Relaxed structures from a DFT study of these cases:
- a bilayer of α-In2Se3 (fourfold side up) on α-In2Se3 (fourfold side down) in AbBcA BaCcB stacking; at +2% biaxial strain, sites lettered from the bottom, anions in capitals
- a bilayer of α-In2Se3 (fourfold side up) on α-In2Se3 (fourfold side down) midway between AbBcA BaCcB and AbBcA CbAaC stacking; at +2% biaxial strain, sites lettered from the bottom, anions in capitals
- a bilayer of α-In2Se3 (fourfold side up) on α-In2Se3 (fourfold side down) in AbBcA AcBbA stacking; at +2% biaxial strain, sites lettered from the bottom, anions in capitals
- a bilayer of α-In2Se3 (fourfold side up) on α-In2Se3 (fourfold side down) sliding from AbBcA BaCcB to AbBcA CbAaC stacking; at +2% biaxial strain, sites lettered from the bottom, anions in capitals
- a bilayer of α-In2Se3 (fourfold side up) on α-In2Se3 (fourfold side down) with its upper layer shifted 1/6 of the cell's long diagonal from AbBcA AcBbA stacking; at +2% biaxial strain, sites lettered from the bottom, anions in capitals
- a bilayer of α-In2Se3 (fourfold side up) on α-In2Se3 (fourfold side down) with its upper layer shifted 5/12 of the cell's long diagonal from AbBcA AcBbA stacking; at +2% biaxial strain, sites lettered from the bottom, anions in capitals

They can include metastable forms, forms that only their symmetry keeps from distorting, and reference structures, such as a clean host or a free molecule. Many lattices were held, and may come from another functional.

A free-standing sheet (4 In and 6 Se atoms), relaxed in r2SCAN+rVV10:
10
Lattice="3.5578 -2.0541 0 3.5578 2.0541 0 0 0 31" pbc="T T F"
Se 0 0 6.891
In 2.372 0 8.09
Se 2.372 0 10.604
In 4.744 0 12.265
Se 0 0 13.545
Se 0 0 17.455
In 4.744 0 18.735
Se 2.372 0 20.396
In 2.372 0 22.91
Se 0 0 24.109

A free-standing sheet (4 In and 6 Se atoms), relaxed in r2SCAN+rVV10 with the layers' lateral shift held:
10
Lattice="3.5578 -2.0541 0 3.5578 2.0541 0 0 0 31" pbc="T T F"
Se 0.154 0 7.158
In 2.533 0 8.358
Se 2.331 0 10.863
In 4.615 0 12.532
Se 6.97 0 13.811
Se 1.318 0 17.191
In 6.057 0 18.469
Se 3.611 0 20.136
In 3.398 0 22.641
Se 1.033 0 23.841

A free-standing sheet (4 In and 6 Se atoms), relaxed in r2SCAN+rVV10:
10
Lattice="3.5578 -2.0541 0 3.5578 2.0541 0 0 0 31" pbc="T T F"
Se 0 0 7.34
In 2.372 0 8.539
Se 2.372 0 11.053
In 4.744 0 12.714
Se 0 0 13.991
Se 2.372 0 17.009
In 0 0 18.287
Se 4.744 0 19.947
In 4.744 0 22.461
Se 2.372 0 23.66

A free-standing sheet (4 In and 6 Se atoms), relaxed in r2SCAN+rVV10 with the layers' lateral shift held:
10
Lattice="3.5578 -2.0541 0 3.5578 2.0541 0 0 0 31" pbc="T T F"
Se 7.039 0 7.307
In 2.292 0 8.506
Se 2.397 0 11.017
In 4.807 0 12.679
Se 0.069 0 13.957
Se 2.924 0 17.043
In 0.553 0 18.321
Se 5.322 0 19.982
In 5.386 0 22.495
Se 3.012 0 23.694

A free-standing sheet (4 In and 6 Se atoms), relaxed in r2SCAN+rVV10 with the layers' lateral shift held:
10
Lattice="3.5578 -2.0541 0 3.5578 2.0541 0 0 0 31" pbc="T T F"
Se 7.105 0 7.262
In 2.36 0 8.461
Se 2.374 0 10.974
In 4.751 0 12.635
Se 0.013 0 13.914
Se 3.571 0 17.086
In 1.193 0 18.365
Se 5.932 0 20.026
In 5.918 0 22.539
Se 3.547 0 23.738

A free-standing sheet (4 In and 6 Se atoms), relaxed in rev-vdW-DF2:
10
Lattice="3.5834 -2.0689 0 3.5834 2.0689 0 0 0 31" pbc="T T F"
Se 0 0 6.86
In 2.389 0 8.083
Se 2.389 0 10.627
In 4.778 0 12.284
Se 0 0 13.59
Se 0 0 17.41
In 4.778 0 18.716
Se 2.389 0 20.373
In 2.389 0 22.917
Se 0 0 24.14

A free-standing sheet (4 In and 6 Se atoms), relaxed in rev-vdW-DF2 with the layers' lateral shift held:
10
Lattice="3.5834 -2.0689 0 3.5834 2.0689 0 0 0 31" pbc="T T F"
Se 0.203 0 7.177
In 2.6 0 8.4
Se 2.336 0 10.931
In 4.61 0 12.6
Se 6.974 0 13.907
Se 1.365 0 17.096
In 6.137 0 18.403
Se 3.655 0 20.067
In 3.376 0 22.597
Se 0.995 0 23.82

A free-standing sheet (4 In and 6 Se atoms), relaxed in rev-vdW-DF2:
10
Lattice="3.5834 -2.0689 0 3.5834 2.0689 0 0 0 31" pbc="T T F"
Se 0 0 7.336
In 2.389 0 8.558
Se 2.389 0 11.102
In 4.778 0 12.757
Se 0 0 14.062
Se 2.389 0 16.936
In 0 0 18.244
Se 4.778 0 19.897
In 4.778 0 22.442
Se 2.389 0 23.665

A free-standing sheet (4 In and 6 Se atoms), relaxed in rev-vdW-DF2 with the layers' lateral shift held:
10
Lattice="3.5834 -2.0689 0 3.5834 2.0689 0 0 0 31" pbc="T T F"
Se 7.075 0 7.317
In 2.294 0 8.54
Se 2.42 0 11.08
In 4.852 0 12.737
Se 0.082 0 14.042
Se 2.942 0 16.957
In 0.555 0 18.264
Se 5.36 0 19.917
In 5.427 0 22.461
Se 3.036 0 23.684

A free-standing sheet (4 In and 6 Se atoms), relaxed in rev-vdW-DF2 with the layers' lateral shift held:
10
Lattice="3.5834 -2.0689 0 3.5834 2.0689 0 0 0 31" pbc="T T F"
Se 7.144 0 7.258
In 2.365 0 8.48
Se 2.396 0 11.025
In 4.794 0 12.68
Se 0.023 0 13.987
Se 3.606 0 17.013
In 1.211 0 18.32
Se 5.979 0 19.975
In 5.949 0 22.52
Se 3.561 0 23.742

A free-standing sheet (4 In and 6 Se atoms), relaxed in optB86b-vdW:
10
Lattice="3.5751 -2.0641 0 3.5751 2.0641 0 0 0 31" pbc="T T F"
Se 0 0 6.864
In 2.383 0 8.09
Se 2.383 0 10.631
In 4.767 0 12.288
Se 0 0 13.596
Se 0 0 17.404
In 4.767 0 18.712
Se 2.383 0 20.369
In 2.383 0 22.91
Se 0 0 24.136

A free-standing sheet (4 In and 6 Se atoms), relaxed in optB86b-vdW with the layers' lateral shift held:
10
Lattice="3.5751 -2.0641 0 3.5751 2.0641 0 0 0 31" pbc="T T F"
Se 0.205 0 7.18
In 2.597 0 8.406
Se 2.327 0 10.934
In 4.598 0 12.602
Se 6.956 0 13.911
Se 1.381 0 17.093
In 6.144 0 18.401
Se 3.662 0 20.067
In 3.34 0 22.589
Se 0.966 0 23.816

A free-standing sheet (4 In and 6 Se atoms), relaxed in optB86b-vdW:
10
Lattice="3.5751 -2.0641 0 3.5751 2.0641 0 0 0 31" pbc="T T F"
Se 0 0 7.333
In 2.383 0 8.558
Se 2.383 0 11.099
In 4.767 0 12.755
Se 0 0 14.061
Se 2.383 0 16.937
In 0 0 18.247
Se 4.767 0 19.9
In 4.767 0 22.442
Se 2.383 0 23.668

A free-standing sheet (4 In and 6 Se atoms), relaxed in optB86b-vdW with the layers' lateral shift held:
10
Lattice="3.5751 -2.0641 0 3.5751 2.0641 0 0 0 31" pbc="T T F"
Se 7.055 0 7.314
In 2.284 0 8.539
Se 2.417 0 11.077
In 4.844 0 12.734
Se 0.084 0 14.041
Se 2.933 0 16.958
In 0.552 0 18.267
Se 5.346 0 19.921
In 5.418 0 22.462
Se 3.032 0 23.688

A free-standing sheet (4 In and 6 Se atoms), relaxed in optB86b-vdW with the layers' lateral shift held:
10
Lattice="3.5751 -2.0641 0 3.5751 2.0641 0 0 0 31" pbc="T T F"
Se 7.13 0 7.255
In 2.363 0 8.481
Se 2.39 0 11.022
In 4.781 0 12.678
Se 0.02 0 13.986
Se 3.595 0 17.014
In 1.206 0 18.322
Se 5.965 0 19.978
In 5.938 0 22.519
Se 3.555 0 23.745

A free-standing sheet (4 In and 6 Se atoms), relaxed in LDA:
10
Lattice="3.5171 -2.0306 0 3.5171 2.0306 0 0 0 31" pbc="T T F"
Se 0 0 7.03
In 2.345 0 8.23
Se 2.345 0 10.733
In 4.689 0 12.351
Se 0 0 13.634
Se 0 0 17.366
In 4.689 0 18.649
Se 2.345 0 20.267
In 2.345 0 22.77
Se 0 0 23.97

A free-standing sheet (4 In and 6 Se atoms), relaxed in LDA with the layers' lateral shift held:
10
Lattice="3.5171 -2.0306 0 3.5171 2.0306 0 0 0 31" pbc="T T F"
Se 0.166 0 7.335
In 2.517 0 8.535
Se 2.299 0 11.029
In 4.555 0 12.654
Se 6.877 0 13.94
Se 1.3 0 17.062
In 5.981 0 18.348
Se 3.568 0 19.968
In 3.366 0 22.465
Se 1.026 0 23.664

A free-standing sheet (4 In and 6 Se atoms), relaxed in LDA:
10
Lattice="3.5171 -2.0306 0 3.5171 2.0306 0 0 0 31" pbc="T T F"
Se 0 0 7.527
In 2.345 0 8.727
Se 2.345 0 11.23
In 4.689 0 12.846
Se 0 0 14.132
Se 2.345 0 16.866
In 0 0 18.156
Se 4.689 0 19.769
In 4.689 0 22.274
Se 2.345 0 23.473

A free-standing sheet (4 In and 6 Se atoms), relaxed in LDA with the layers' lateral shift held:
10
Lattice="3.5171 -2.0306 0 3.5171 2.0306 0 0 0 31" pbc="T T F"
Se 6.944 0 7.502
In 2.251 0 8.701
Se 2.376 0 11.201
In 4.761 0 12.819
Se 0.082 0 14.106
Se 2.898 0 16.894
In 0.556 0 18.182
Se 5.265 0 19.796
In 5.313 0 22.3
Se 2.968 0 23.5

A free-standing sheet (4 In and 6 Se atoms), relaxed in LDA with the layers' lateral shift held:
10
Lattice="3.5171 -2.0306 0 3.5171 2.0306 0 0 0 31" pbc="T T F"
Se 7.005 0 7.447
In 2.314 0 8.646
Se 2.355 0 11.15
In 4.711 0 12.766
Se 0.028 0 14.054
Se 3.546 0 16.946
In 1.194 0 18.234
Se 5.872 0 19.85
In 5.831 0 22.354
Se 3.488 0 23.553

A free-standing sheet (4 In and 6 Se atoms), relaxed in r2SCAN+rVV10 with the layers' lateral shift held:
10
Lattice="3.5578 -2.0541 0 3.5578 2.0541 0 0 0 31" pbc="T T F"
Se 3.55 1.943 7.219
In 2.364 -0.116 8.418
Se 2.371 0.034 10.927
In 4.75 0.094 12.592
Se 3.569 -1.954 13.871
Se 3.569 0.414 17.129
In 1.192 0.42 18.408
Se 5.929 0.48 20.073
In 5.922 0.63 22.582
Se 3.55 0.624 23.781
